Relaxed surfaces of Pr2Mn3Cu9As7 (P-6)

Miller indices refer to the conventional cell with roughly a = 9.9 Å, c = 4.0 Å. A slab's termination, or an adsorbate's site, needn't be the most stable one. Unless it was free, the lattice is the bulk crystal's, which may come from another functional.

A (21-31) slab (28 As, 36 Cu, 12 Mn and 8 Pr atoms, net moment 18.5 μB), relaxed in RPBE with the first 42 atoms held:
84
Lattice="10.8299 0 0 1.65 12.7894 0 0 0 24.749" pbc="T T F"
As 1.604 0.861 10.329
As 0.873 6.293 10.445
Cu 5.368 5.772 10.464
As 7.699 10.029 10.456
Mn 1.772 3.705 10.564
As 4.174 7.997 10.562
Mn 9.337 7.741 10.689
Pr 4.789 11.019 10.871
Cu 3.924 1.483 11.031
Cu 10.304 2.04 11.002
Cu 9.828 4.783 10.966
Cu 10.016 10.659 11.149
Cu 1.575 11.935 11.187
Cu 7.884 12.452 11.157
Pr 7.04 2.942 11.302
Mn 1.576 8.81 11.354
As 7.649 5.987 11.583
As 4.102 3.913 11.722
Cu 6.448 8.218 11.671
Cu 2.941 6.191 11.783
As 8.623 0.313 11.871
As 10.923 3.614 12.878
Cu 3.857 8.525 13.013
As 10.192 9.047 12.994
As 6.188 12.783 13.005
Mn 11.091 6.459 13.113
As 2.663 10.751 13.11
Mn 7.826 10.495 13.237
Pr 1.628 0.983 13.42
Cu 8.317 7.537 13.514
Cu 2.413 4.237 13.58
Cu 8.793 4.794 13.551
Cu 6.855 0.623 13.698
Cu 9.244 1.899 13.736
Cu 4.723 2.417 13.706
Pr 5.529 5.696 13.851
Mn 10.895 11.564 13.903
As 6.138 8.741 14.132
Cu 4.937 10.972 14.22
As 2.591 6.667 14.271
Cu 1.43 8.944 14.331
As 7.112 3.067 14.42
As 4.702 10.936 7.593
As 2.21 3.709 7.834
As 9.261 7.276 7.797
As 5.616 5.323 7.989
Mn 3.156 0.891 8.255
Cu 6.792 3.239 8.3
Mn 10.84 5.138 8.315
Pr 6.346 8.264 8.368
Cu 0.52 2.141 8.552
Cu 2.706 11.997 8.584
Cu 11.475 7.985 8.741
Cu 6.825 11.543 8.652
Cu 3.102 9.336 8.765
Cu 9.406 9.557 8.756
Pr 8.536 0.251 8.897
As 9.187 3.226 8.87
Mn 3.142 5.881 8.931
As 5.63 1.137 8.997
As 11.712 10.42 9.033
Cu 4.329 3.402 9.124
Cu 7.974 5.547 9.051
Mn 4.589 0.353 15.635
Mn 9.614 9.171 15.586
Cu 2.453 11.21 15.626
As 3.11 2.771 15.748
As 9.354 6.375 15.672
As 8.626 11.73 15.652
Pr 11.016 3.789 15.807
As 10.377 0.81 15.904
Cu 11.65 7.105 15.955
Cu 7.145 7.488 16.035
Cu 6.762 10.248 15.975
Mn 7.897 1.295 16.078
Cu 3.349 5.231 16.119
Cu 5.379 3.549 16.19
Cu 7.541 4.856 16.186
Cu 1.952 0.736 16.448
Pr 3.99 8.45 16.357
Cu 10.863 11.514 16.543
As 4.725 11.417 16.808
As 11.913 9.378 16.889
As 5.518 5.893 17.171

A (21-31) slab (28 As, 36 Cu, 12 Mn and 8 Pr atoms, net moment 18.5 μB), relaxed in RPBE with the first 42 atoms held:
84
Lattice="10.8299 0 0 1.65 12.7894 0 0 0 24.749" pbc="T T F"
As 5.518 5.893 6.328
As 11.913 9.378 6.61
As 4.725 11.417 6.691
Cu 10.863 11.514 6.956
Cu 1.952 0.736 7.051
Pr 3.99 8.45 7.142
Cu 5.379 3.549 7.309
Cu 7.541 4.856 7.313
Mn 7.897 1.295 7.421
Cu 3.349 5.231 7.38
Cu 11.65 7.105 7.544
Cu 7.145 7.488 7.464
Cu 6.762 10.248 7.524
As 10.377 0.81 7.595
Pr 11.016 3.789 7.692
As 3.11 2.771 7.751
As 9.354 6.375 7.827
As 8.626 11.73 7.847
Mn 4.589 0.353 7.864
Mn 9.614 9.171 7.913
Cu 2.453 11.21 7.873
As 7.112 3.067 9.079
As 2.591 6.667 9.228
Cu 1.43 8.944 9.168
Cu 4.937 10.972 9.279
As 6.138 8.741 9.367
Pr 5.529 5.696 9.648
Mn 10.895 11.564 9.596
Cu 6.855 0.623 9.801
Cu 9.244 1.899 9.763
Cu 4.723 2.417 9.793
Cu 2.413 4.237 9.919
Cu 8.793 4.794 9.948
Cu 8.317 7.537 9.985
Pr 1.628 0.983 10.079
Mn 7.826 10.495 10.262
Mn 11.091 6.459 10.386
As 2.663 10.751 10.389
Cu 3.857 8.525 10.486
As 10.192 9.047 10.505
As 6.188 12.783 10.494
As 10.923 3.614 10.621
As 8.65 0.274 11.641
Cu 3.023 6.153 11.689
As 4.115 3.867 11.786
As 7.679 5.955 11.879
Cu 6.538 8.253 11.889
Pr 7.021 2.954 12.199
Mn 1.587 8.891 12.183
Cu 10.103 10.576 12.42
Cu 1.574 11.704 12.439
Cu 7.835 12.587 12.391
Cu 10.203 2.106 12.485
Cu 3.989 1.46 12.556
Cu 9.797 4.729 12.584
Pr 4.796 11.012 12.564
As 0.916 6.313 12.926
Mn 9.361 7.588 12.872
As 4.217 7.969 12.932
Mn 1.799 3.711 12.974
As 1.537 0.842 13.083
Cu 5.476 5.729 13.082
As 7.746 10.135 13.101
Cu 4.346 3.44 14.4
Cu 7.961 5.551 14.465
Pr 8.541 0.245 14.597
As 5.638 1.181 14.568
Mn 3.161 5.921 14.553
As 11.723 10.394 14.6
As 9.199 3.231 14.658
Cu 11.547 7.928 14.733
Cu 3.123 9.315 14.71
Cu 9.443 9.485 14.725
Cu 6.745 11.61 14.841
Cu 0.527 2.119 14.91
Cu 2.722 12.011 14.885
Mn 10.884 5.164 15.117
Pr 6.369 8.3 15.124
Mn 3.114 0.937 15.191
Cu 6.807 3.276 15.214
As 5.623 5.352 15.558
As 2.206 3.713 15.65
As 9.3 7.245 15.698
As 4.673 10.934 15.898

A (21-31) slab with O added as an adsorbate (28 As, 36 Cu, 12 Mn, 1 O and 8 Pr atoms, net moment 18.2 μB), relaxed in RPBE with the first 42 atoms held:
85
Lattice="10.8299 0 0 1.65 12.7894 0 0 0 24.749" pbc="T T F"
As 4.702 10.936 6.343
As 9.261 7.276 6.547
As 2.21 3.709 6.584
As 5.616 5.323 6.739
Mn 3.156 0.891 7.005
Cu 6.792 3.239 7.05
Mn 10.84 5.138 7.065
Pr 6.346 8.264 7.118
Cu 0.52 2.141 7.302
Cu 2.706 11.997 7.334
Cu 6.825 11.543 7.402
Cu 11.475 7.985 7.491
Cu 3.102 9.336 7.515
Cu 9.406 9.557 7.506
Pr 8.536 0.251 7.647
As 9.187 3.226 7.62
As 5.63 1.137 7.747
Mn 3.142 5.881 7.681
Cu 7.974 5.547 7.801
As 11.712 10.42 7.783
Cu 4.329 3.402 7.874
As 1.604 0.861 9.079
Cu 5.368 5.772 9.214
As 0.873 6.293 9.195
As 7.699 10.029 9.206
Mn 1.772 3.705 9.314
As 4.174 7.997 9.312
Mn 9.337 7.741 9.439
Pr 4.789 11.019 9.621
Cu 9.828 4.783 9.716
Cu 3.924 1.483 9.781
Cu 10.304 2.04 9.752
Cu 10.016 10.659 9.899
Cu 1.575 11.935 9.937
Cu 7.884 12.452 9.907
Pr 7.04 2.942 10.052
Mn 1.576 8.81 10.104
As 7.649 5.987 10.333
Cu 6.448 8.218 10.421
As 4.102 3.913 10.472
Cu 2.941 6.191 10.533
As 8.623 0.313 10.621
As 10.877 3.629 11.626
As 10.208 8.995 11.688
As 4.517 0.04 11.753
Mn 11.047 6.46 11.843
Cu 3.783 8.5 11.81
As 2.661 10.785 11.827
Mn 7.843 10.483 11.94
Pr 1.604 1.014 12.177
Cu 2.458 4.156 12.323
Cu 8.338 7.487 12.294
Cu 6.845 0.524 12.427
Cu 8.782 4.898 12.381
Cu 9.286 1.794 12.6
Cu 4.698 2.423 12.564
Pr 5.519 5.68 12.568
Mn 10.972 11.52 12.567
As 6.079 8.811 12.837
As 2.514 6.622 13.044
Cu 1.434 9.121 13.126
Cu 4.803 11.155 13.109
As 7.159 3.068 13.159
As 8.691 11.578 14.227
Mn 9.642 9.148 14.277
Cu 2.446 11.262 14.424
As 3.012 2.814 14.459
As 9.333 6.423 14.479
Pr 10.973 3.8 14.553
Cu 11.6 7.205 14.634
As 10.288 0.825 14.726
Cu 7.093 7.5 14.688
Cu 6.677 10.361 14.671
Mn 4.682 0.484 14.839
Cu 3.461 5.179 14.842
Cu 7.508 4.885 14.865
Mn 7.675 1.266 14.998
Cu 5.426 3.428 15.146
Pr 3.976 8.451 15.084
Cu 1.904 0.752 15.192
Cu 10.858 11.492 15.252
As 11.916 9.386 15.681
As 4.674 11.432 15.671
O 5.988 1.559 15.81
As 5.534 5.921 15.906

A (21-31) slab (28 As, 36 Cu, 12 Mn and 8 Pr atoms, net moment 18.5 μB), relaxed in RPBE with the first 42 atoms held:
84
Lattice="10.8299 0 0 1.65 12.7894 0 0 0 24.749" pbc="T T F"
As 4.702 10.936 6.343
As 9.261 7.276 6.547
As 2.21 3.709 6.584
As 5.616 5.323 6.739
Mn 3.156 0.891 7.005
Cu 6.792 3.239 7.05
Mn 10.84 5.138 7.065
Pr 6.346 8.264 7.118
Cu 0.52 2.141 7.302
Cu 2.706 11.997 7.334
Cu 6.825 11.543 7.402
Cu 11.475 7.985 7.491
Cu 3.102 9.336 7.515
Cu 9.406 9.557 7.506
Pr 8.536 0.251 7.647
As 9.187 3.226 7.62
As 5.63 1.137 7.747
Mn 3.142 5.881 7.681
Cu 7.974 5.547 7.801
As 11.712 10.42 7.783
Cu 4.329 3.402 7.874
As 1.604 0.861 9.079
Cu 5.368 5.772 9.214
As 0.873 6.293 9.195
As 7.699 10.029 9.206
Mn 1.772 3.705 9.314
As 4.174 7.997 9.312
Mn 9.337 7.741 9.439
Pr 4.789 11.019 9.621
Cu 9.828 4.783 9.716
Cu 3.924 1.483 9.781
Cu 10.304 2.04 9.752
Cu 10.016 10.659 9.899
Cu 1.575 11.935 9.937
Cu 7.884 12.452 9.907
Pr 7.04 2.942 10.052
Mn 1.576 8.81 10.104
As 7.649 5.987 10.333
Cu 6.448 8.218 10.421
As 4.102 3.913 10.472
Cu 2.941 6.191 10.533
As 8.623 0.313 10.621
As 10.919 3.644 11.633
As 10.182 9.027 11.719
As 6.157 12.785 11.731
Mn 11.029 6.496 11.823
Cu 3.771 8.517 11.803
As 2.64 10.783 11.828
Mn 7.834 10.493 11.98
Pr 1.617 0.987 12.169
Cu 8.337 7.485 12.305
Cu 6.839 0.477 12.433
Cu 2.51 4.128 12.373
Cu 8.79 4.903 12.406
Cu 9.358 1.822 12.546
Cu 4.69 2.423 12.498
Pr 5.516 5.72 12.54
Mn 10.945 11.547 12.591
As 6.076 8.777 12.833
As 2.485 6.639 13.026
Cu 1.398 9.135 13.146
Cu 4.799 11.042 13.083
As 7.162 3.035 13.23
Mn 9.586 9.194 14.329
Mn 4.584 0.341 14.385
Cu 2.454 11.244 14.439
As 8.603 11.687 14.409
As 3.101 2.755 14.545
Pr 11.024 3.823 14.549
As 9.319 6.413 14.5
As 10.39 0.826 14.705
Cu 11.585 7.208 14.655
Cu 7.088 7.507 14.737
Cu 6.709 10.244 14.697
Mn 7.892 1.224 14.807
Cu 3.386 5.218 14.807
Cu 5.381 3.537 14.905
Cu 7.5 4.884 14.917
Pr 3.956 8.443 15.086
Cu 1.962 0.716 15.211
Cu 10.852 11.526 15.262
As 4.73 11.408 15.636
As 11.895 9.409 15.691
As 5.49 5.907 15.905

A (21-31) slab with OH added as an adsorbate (28 As, 36 Cu, 1 H, 12 Mn, 1 O and 8 Pr atoms, net moment 18.7 μB), relaxed in RPBE with the first 42 atoms held:
86
Lattice="10.8299 0 0 1.65 12.7894 0 0 0 24.749" pbc="T T F"
As 4.702 10.936 6.343
As 9.261 7.276 6.547
As 2.21 3.709 6.584
As 5.616 5.323 6.739
Mn 3.156 0.891 7.005
Cu 6.792 3.239 7.05
Mn 10.84 5.138 7.065
Pr 6.346 8.264 7.118
Cu 0.52 2.141 7.302
Cu 2.706 11.997 7.334
Cu 6.825 11.543 7.402
Cu 11.475 7.985 7.491
Cu 3.102 9.336 7.515
Cu 9.406 9.557 7.506
Pr 8.536 0.251 7.647
As 9.187 3.226 7.62
As 5.63 1.137 7.747
Mn 3.142 5.881 7.681
Cu 7.974 5.547 7.801
As 11.712 10.42 7.783
Cu 4.329 3.402 7.874
As 1.604 0.861 9.079
Cu 5.368 5.772 9.214
As 0.873 6.293 9.195
As 7.699 10.029 9.206
Mn 1.772 3.705 9.314
As 4.174 7.997 9.312
Mn 9.337 7.741 9.439
Pr 4.789 11.019 9.621
Cu 9.828 4.783 9.716
Cu 3.924 1.483 9.781
Cu 10.304 2.04 9.752
Cu 10.016 10.659 9.899
Cu 1.575 11.935 9.937
Cu 7.884 12.452 9.907
Pr 7.04 2.942 10.052
Mn 1.576 8.81 10.104
As 7.649 5.987 10.333
Cu 6.448 8.218 10.421
As 4.102 3.913 10.472
Cu 2.941 6.191 10.533
As 8.623 0.313 10.621
As 10.876 3.629 11.627
As 10.215 8.99 11.686
As 4.515 0.032 11.751
Mn 11.046 6.466 11.838
Cu 3.783 8.517 11.801
As 2.66 10.792 11.833
Mn 7.849 10.476 11.937
Pr 1.611 1.013 12.174
Cu 2.459 4.158 12.322
Cu 8.341 7.487 12.294
Cu 6.841 0.526 12.445
Cu 8.778 4.904 12.391
Cu 9.314 1.779 12.601
Cu 4.703 2.438 12.55
Pr 5.513 5.702 12.555
Mn 10.967 11.503 12.551
As 6.08 8.806 12.829
As 2.509 6.644 13.026
Cu 1.434 9.119 13.136
Cu 4.819 11.118 13.101
As 7.164 3.048 13.198
As 8.702 11.564 14.236
Mn 9.646 9.143 14.283
Cu 2.476 11.265 14.43
As 3.02 2.839 14.466
Pr 10.978 3.81 14.544
As 9.338 6.429 14.49
Mn 4.661 0.423 14.588
As 10.357 0.823 14.742
Cu 11.621 7.19 14.662
Cu 7.102 7.525 14.704
Cu 6.701 10.317 14.687
Cu 7.502 4.913 14.864
Cu 3.405 5.251 14.854
Mn 7.802 1.197 14.956
Cu 5.369 3.556 14.977
Pr 3.98 8.467 15.082
Cu 1.959 0.762 15.205
Cu 10.884 11.495 15.242
As 11.924 9.389 15.686
As 4.716 11.438 15.665
O 5.983 1.521 15.906
As 5.524 5.949 15.918
H 5.848 1.379 16.858

A (21-31) slab with OH added as an adsorbate (28 As, 36 Cu, 1 H, 12 Mn, 1 O and 8 Pr atoms, net moment 18.3 μB), relaxed in RPBE with the first 42 atoms held:
86
Lattice="10.8299 0 0 1.65 12.7894 0 0 0 24.749" pbc="T T F"
As 4.702 10.936 6.343
As 9.261 7.276 6.547
As 2.21 3.709 6.584
As 5.616 5.323 6.739
Mn 3.156 0.891 7.005
Cu 6.792 3.239 7.05
Mn 10.84 5.138 7.065
Pr 6.346 8.264 7.118
Cu 0.52 2.141 7.302
Cu 2.706 11.997 7.334
Cu 6.825 11.543 7.402
Cu 11.475 7.985 7.491
Cu 3.102 9.336 7.515
Cu 9.406 9.557 7.506
Pr 8.536 0.251 7.647
As 9.187 3.226 7.62
As 5.63 1.137 7.747
Mn 3.142 5.881 7.681
Cu 7.974 5.547 7.801
As 11.712 10.42 7.783
Cu 4.329 3.402 7.874
As 1.604 0.861 9.079
Cu 5.368 5.772 9.214
As 0.873 6.293 9.195
As 7.699 10.029 9.206
Mn 1.772 3.705 9.314
As 4.174 7.997 9.312
Mn 9.337 7.741 9.439
Pr 4.789 11.019 9.621
Cu 9.828 4.783 9.716
Cu 3.924 1.483 9.781
Cu 10.304 2.04 9.752
Cu 10.016 10.659 9.899
Cu 1.575 11.935 9.937
Cu 7.884 12.452 9.907
Pr 7.04 2.942 10.052
Mn 1.576 8.81 10.104
As 7.649 5.987 10.333
Cu 6.448 8.218 10.421
As 4.102 3.913 10.472
Cu 2.941 6.191 10.533
As 8.623 0.313 10.621
As 10.931 3.659 11.654
As 10.196 9.029 11.718
As 6.162 12.759 11.712
Cu 3.773 8.534 11.797
As 2.626 10.79 11.837
Mn 11.035 6.491 11.88
Mn 7.854 10.486 11.97
Pr 1.63 1.004 12.169
Cu 8.342 7.484 12.272
Cu 6.835 0.494 12.432
Cu 2.508 4.163 12.411
Cu 8.784 4.87 12.39
Cu 9.376 1.836 12.541
Cu 4.733 2.409 12.465
Pr 5.495 5.734 12.56
Mn 10.942 11.533 12.584
As 6.075 8.803 12.813
As 2.51 6.681 12.993
Cu 4.793 11.045 13.075
As 7.166 3.035 13.248
Cu 1.399 9.103 13.185
Mn 9.629 9.194 14.34
Mn 4.596 0.328 14.353
As 9.304 6.461 14.397
Cu 2.467 11.255 14.438
As 8.624 11.686 14.398
As 3.187 2.687 14.46
As 10.419 0.856 14.711
Pr 11.121 3.902 14.678
Cu 7.085 7.536 14.704
Cu 6.724 10.256 14.689
Mn 7.933 1.214 14.79
Cu 11.591 7.214 14.797
Cu 5.382 3.611 14.933
Cu 7.513 4.928 14.884
Cu 3.382 5.229 14.877
Pr 3.981 8.474 15.082
Cu 1.985 0.715 15.208
Cu 10.875 11.554 15.258
As 4.753 11.414 15.635
As 11.926 9.458 15.732
As 5.526 5.955 15.916
O 1.483 5.456 16.012
H 1.616 5.622 16.958

A (21-31) slab (21 As, 27 Cu, 9 Mn and 6 Pr atoms, net moment 14.2 μB), relaxed in RPBE with the first 21 atoms held:
63
Lattice="10.8299 0 0 1.65 12.7894 0 0 0 22.2001" pbc="T T F"
As 1.604 0.861 10.329
As 0.873 6.293 10.445
Cu 5.368 5.772 10.464
As 7.699 10.029 10.456
Mn 1.772 3.705 10.564
As 4.174 7.997 10.562
Mn 9.337 7.741 10.689
Pr 4.789 11.019 10.871
Cu 3.924 1.483 11.031
Cu 10.304 2.04 11.002
Cu 9.828 4.783 10.966
Cu 10.016 10.659 11.149
Cu 1.575 11.935 11.187
Cu 7.884 12.452 11.157
Pr 7.04 2.942 11.302
Mn 1.576 8.81 11.354
As 7.649 5.987 11.583
As 4.102 3.913 11.722
Cu 6.448 8.218 11.671
Cu 2.941 6.191 11.783
As 8.623 0.313 11.871
As 4.703 10.952 7.603
As 2.197 3.704 7.831
As 9.265 7.294 7.782
As 5.636 5.298 8.038
Mn 3.143 0.875 8.247
Cu 6.816 3.207 8.303
Mn 10.836 5.137 8.316
Pr 6.349 8.267 8.387
Cu 0.523 2.1 8.512
Cu 2.688 12.013 8.558
Cu 11.466 7.99 8.748
Cu 6.826 11.544 8.657
Cu 3.107 9.339 8.79
Cu 9.408 9.561 8.767
Pr 8.531 0.241 8.879
As 9.205 3.203 8.885
As 5.615 1.126 9.008
Cu 7.999 5.542 9.009
Mn 3.135 5.872 8.976
As 11.726 10.423 9.04
Cu 4.324 3.373 9.064
Mn 11.124 6.423 13.033
As 10.865 3.621 13.098
Cu 3.968 8.443 13.099
As 10.137 8.969 13.105
Mn 7.763 10.396 13.089
As 4.633 0.01 13.191
Pr 1.705 1.046 13.261
Cu 2.346 4.334 13.395
Cu 8.282 7.474 13.416
As 2.71 10.847 13.354
Cu 8.659 4.739 13.478
Mn 11.074 11.308 13.505
Cu 6.886 0.808 13.648
Cu 9.054 2.117 13.64
Cu 4.837 2.47 13.562
Pr 5.509 5.682 13.802
Cu 5.112 10.773 13.9
Cu 1.55 8.753 13.991
As 6.246 8.668 14.235
As 2.592 6.612 14.332
As 7.023 3.134 14.607

A (21-31) slab (21 As, 27 Cu, 9 Mn and 6 Pr atoms, net moment 14.2 μB), relaxed in RPBE with the first 31 atoms held:
63
Lattice="10.8299 0 0 1.65 12.7894 0 0 0 22.2001" pbc="T T F"
As 7.023 3.134 6.343
As 2.592 6.612 6.618
As 6.246 8.668 6.715
Cu 1.55 8.753 6.959
Pr 5.509 5.682 7.149
Cu 5.112 10.773 7.051
Cu 6.886 0.808 7.302
Cu 9.054 2.117 7.311
Cu 4.837 2.47 7.388
Mn 11.074 11.308 7.446
Cu 8.659 4.739 7.472
Cu 8.282 7.474 7.534
Cu 2.346 4.334 7.555
As 2.71 10.847 7.596
Pr 1.705 1.046 7.689
As 4.633 0.01 7.759
As 10.137 8.969 7.846
As 10.865 3.621 7.852
Mn 11.124 6.423 7.917
Cu 3.968 8.443 7.852
Mn 7.763 10.396 7.861
As 8.623 0.313 9.079
As 4.102 3.913 9.228
Cu 2.941 6.191 9.168
Cu 6.448 8.218 9.279
As 7.649 5.987 9.367
Pr 7.04 2.942 9.648
Mn 1.576 8.81 9.596
Cu 10.016 10.659 9.801
Cu 1.575 11.935 9.763
Cu 7.884 12.452 9.793
Cu 10.265 2.156 9.901
Cu 4.127 1.396 9.951
Cu 9.821 4.683 10.005
Pr 4.763 11 10.035
Mn 9.359 7.61 10.327
As 0.879 6.272 10.441
As 1.632 0.9 10.535
Mn 1.786 3.706 10.451
Cu 5.431 5.799 10.45
As 4.137 7.997 10.453
As 7.688 10.069 10.571
Cu 4.336 3.374 11.88
As 11.729 10.414 11.897
As 5.64 1.145 11.997
Cu 8.007 5.541 11.95
Mn 3.152 5.874 11.961
Pr 8.549 0.245 12.059
As 9.229 3.202 12.092
Cu 11.507 7.948 12.19
Cu 3.097 9.361 12.203
Cu 9.446 9.509 12.154
Cu 6.738 11.592 12.29
Cu 2.667 12.061 12.324
Cu 0.538 2.058 12.414
Mn 10.863 5.149 12.613
Pr 6.348 8.276 12.576
Mn 3.122 0.894 12.668
Cu 6.836 3.227 12.651
As 5.641 5.306 12.893
As 2.204 3.691 13.116
As 9.29 7.274 13.179
As 4.644 10.985 13.352

A (21-31) slab with N added as an adsorbate (21 As, 27 Cu, 9 Mn, 1 N and 6 Pr atoms, net moment 10.8 μB), relaxed in RPBE with the first 32 atoms held:
64
Lattice="10.8299 0 0 1.65 12.7894 0 0 0 22.2001" pbc="T T F"
As 4.703 10.952 6.353
As 9.265 7.294 6.532
As 2.197 3.704 6.581
As 5.636 5.298 6.788
Mn 3.143 0.875 6.997
Cu 6.816 3.207 7.053
Mn 10.836 5.137 7.066
Pr 6.349 8.267 7.137
Cu 0.523 2.1 7.262
Cu 2.688 12.013 7.308
Cu 6.826 11.544 7.407
Cu 11.466 7.99 7.498
Cu 3.107 9.339 7.54
Cu 9.408 9.561 7.517
Pr 8.531 0.241 7.629
As 9.205 3.203 7.635
Mn 3.135 5.872 7.726
As 5.615 1.126 7.758
Cu 4.324 3.373 7.814
Cu 7.999 5.542 7.759
As 11.726 10.423 7.79
As 1.604 0.861 9.079
Cu 5.368 5.772 9.214
As 0.873 6.293 9.195
As 7.699 10.029 9.206
Mn 1.772 3.705 9.314
As 4.174 7.997 9.312
Mn 9.337 7.741 9.439
Pr 4.789 11.019 9.621
Cu 9.828 4.783 9.716
Cu 3.924 1.483 9.781
Cu 10.304 2.04 9.752
Cu 10.094 10.509 9.834
Cu 1.668 11.739 9.902
Cu 7.77 12.555 9.9
Pr 7 2.996 10.015
Mn 1.64 8.874 9.986
As 7.64 6.019 10.315
As 4.049 3.92 10.455
Cu 6.352 8.27 10.497
Cu 2.913 6.373 10.621
As 8.676 0.192 10.689
As 10.868 3.662 11.836
Mn 11.123 6.429 11.772
As 10.168 8.929 11.785
Mn 7.812 10.449 11.848
As 4.573 0.039 11.949
Cu 3.988 8.483 11.909
Pr 1.63 1.032 12.001
Cu 2.338 4.395 12.121
Cu 8.256 7.526 12.147
As 2.677 10.82 12.066
Cu 9.023 2.164 12.249
Cu 8.653 4.773 12.2
Cu 6.855 0.838 12.311
Cu 4.815 2.494 12.291
Mn 11.053 11.182 12.311
Pr 5.505 5.699 12.538
Cu 5.1 10.787 12.65
Cu 1.555 8.732 12.691
As 6.267 8.709 13.035
As 2.586 6.626 13.141
As 7.011 3.157 13.308
N 10.616 11.646 13.711

A (21-31) slab with N added as an adsorbate (21 As, 27 Cu, 9 Mn, 1 N and 6 Pr atoms, net moment 12 μB), relaxed in RPBE with the first 32 atoms held:
64
Lattice="10.8299 0 0 1.65 12.7894 0 0 0 22.2001" pbc="T T F"
As 4.703 10.952 6.353
As 9.265 7.294 6.532
As 2.197 3.704 6.581
As 5.636 5.298 6.788
Mn 3.143 0.875 6.997
Cu 6.816 3.207 7.053
Mn 10.836 5.137 7.066
Pr 6.349 8.267 7.137
Cu 0.523 2.1 7.262
Cu 2.688 12.013 7.308
Cu 6.826 11.544 7.407
Cu 11.466 7.99 7.498
Cu 3.107 9.339 7.54
Cu 9.408 9.561 7.517
Pr 8.531 0.241 7.629
As 9.205 3.203 7.635
Mn 3.135 5.872 7.726
As 5.615 1.126 7.758
Cu 4.324 3.373 7.814
Cu 7.999 5.542 7.759
As 11.726 10.423 7.79
As 1.604 0.861 9.079
Cu 5.368 5.772 9.214
As 0.873 6.293 9.195
As 7.699 10.029 9.206
Mn 1.772 3.705 9.314
As 4.174 7.997 9.312
Mn 9.337 7.741 9.439
Pr 4.789 11.019 9.621
Cu 9.828 4.783 9.716
Cu 3.924 1.483 9.781
Cu 10.304 2.04 9.752
Cu 10.086 10.521 9.83
Cu 1.618 11.732 9.949
Cu 7.796 12.52 9.905
Pr 7.004 2.949 10.035
Mn 1.638 8.887 9.986
As 7.631 6.009 10.327
As 4.056 3.89 10.501
Cu 6.351 8.326 10.52
As 8.668 0.283 10.591
Cu 2.915 6.391 10.627
As 10.176 8.846 11.705
As 10.855 3.636 11.849
Mn 11.149 6.385 11.78
As 4.521 0.033 11.868
Cu 3.982 8.483 11.918
Pr 1.614 1.028 11.996
Cu 2.312 4.425 12.109
Cu 8.22 7.533 12.147
As 2.555 10.866 12.144
Cu 8.644 4.728 12.186
Mn 7.808 10.662 12.154
Cu 9.016 2.106 12.284
Cu 4.923 2.398 12.287
Mn 10.692 11.245 12.372
Pr 5.509 5.682 12.544
Cu 4.981 10.801 12.62
Cu 6.91 0.582 12.67
Cu 1.539 8.713 12.675
As 6.268 8.777 13.038
As 2.614 6.624 13.167
N 9.098 11.542 13.154
As 7.025 3.109 13.323

A (21-31) slab with H added as an adsorbate (28 As, 36 Cu, 1 H, 12 Mn and 8 Pr atoms, net moment 18.5 μB), relaxed in RPBE with the first 42 atoms held:
85
Lattice="10.8299 0 0 1.65 12.7894 0 0 0 24.749" pbc="T T F"
As 5.518 5.893 6.328
As 11.913 9.378 6.61
As 4.725 11.417 6.691
Cu 10.863 11.514 6.956
Cu 1.952 0.736 7.051
Pr 3.99 8.45 7.142
Cu 5.379 3.549 7.309
Cu 7.541 4.856 7.313
Mn 7.897 1.295 7.421
Cu 3.349 5.231 7.38
Cu 11.65 7.105 7.544
Cu 7.145 7.488 7.464
Cu 6.762 10.248 7.524
As 10.377 0.81 7.595
Pr 11.016 3.789 7.692
As 3.11 2.771 7.751
As 9.354 6.375 7.827
As 8.626 11.73 7.847
Mn 4.589 0.353 7.864
Mn 9.614 9.171 7.913
Cu 2.453 11.21 7.873
As 7.112 3.067 9.079
As 2.591 6.667 9.228
Cu 1.43 8.944 9.168
Cu 4.937 10.972 9.279
As 6.138 8.741 9.367
Pr 5.529 5.696 9.648
Mn 10.895 11.564 9.596
Cu 6.855 0.623 9.801
Cu 9.244 1.899 9.763
Cu 4.723 2.417 9.793
Cu 2.413 4.237 9.919
Cu 8.793 4.794 9.948
Cu 8.317 7.537 9.985
Pr 1.628 0.983 10.079
Mn 7.826 10.495 10.262
Mn 11.091 6.459 10.386
As 2.663 10.751 10.389
Cu 3.857 8.525 10.486
As 10.192 9.047 10.505
As 6.188 12.783 10.494
As 10.923 3.614 10.621
As 8.656 0.285 11.65
Cu 3.02 6.152 11.687
As 4.111 3.872 11.795
As 7.668 5.964 11.867
Cu 6.493 8.252 11.887
Pr 7.035 2.953 12.203
Mn 1.586 8.908 12.19
Cu 10.088 10.605 12.394
Cu 1.586 11.764 12.441
Cu 7.848 12.588 12.396
Cu 4.038 1.471 12.545
Cu 10.233 2.088 12.524
Cu 9.801 4.736 12.567
Pr 4.77 11.05 12.596
As 0.915 6.305 12.917
Mn 9.348 7.6 12.858
As 4.186 7.983 12.948
As 1.595 0.866 13.048
Mn 1.788 3.592 13.033
Cu 5.467 5.731 13.072
As 7.726 10.127 13.071
Cu 4.354 3.398 14.43
Cu 7.945 5.564 14.441
Mn 3.145 5.838 14.514
As 11.715 10.368 14.498
As 5.674 1.176 14.574
As 9.222 3.266 14.605
Pr 8.625 0.253 14.656
Cu 11.49 7.925 14.695
Cu 3.133 9.41 14.714
Cu 9.416 9.5 14.711
Cu 6.776 11.602 14.836
Cu 0.487 1.942 15.098
Mn 10.877 5.166 15.11
Pr 6.348 8.317 15.119
Cu 2.613 12.134 15.076
Mn 3.146 0.9 15.178
Cu 6.831 3.291 15.204
As 5.61 5.355 15.548
As 2.179 3.677 15.636
As 9.275 7.251 15.694
H 10.773 0.513 15.855
As 4.686 10.968 15.9
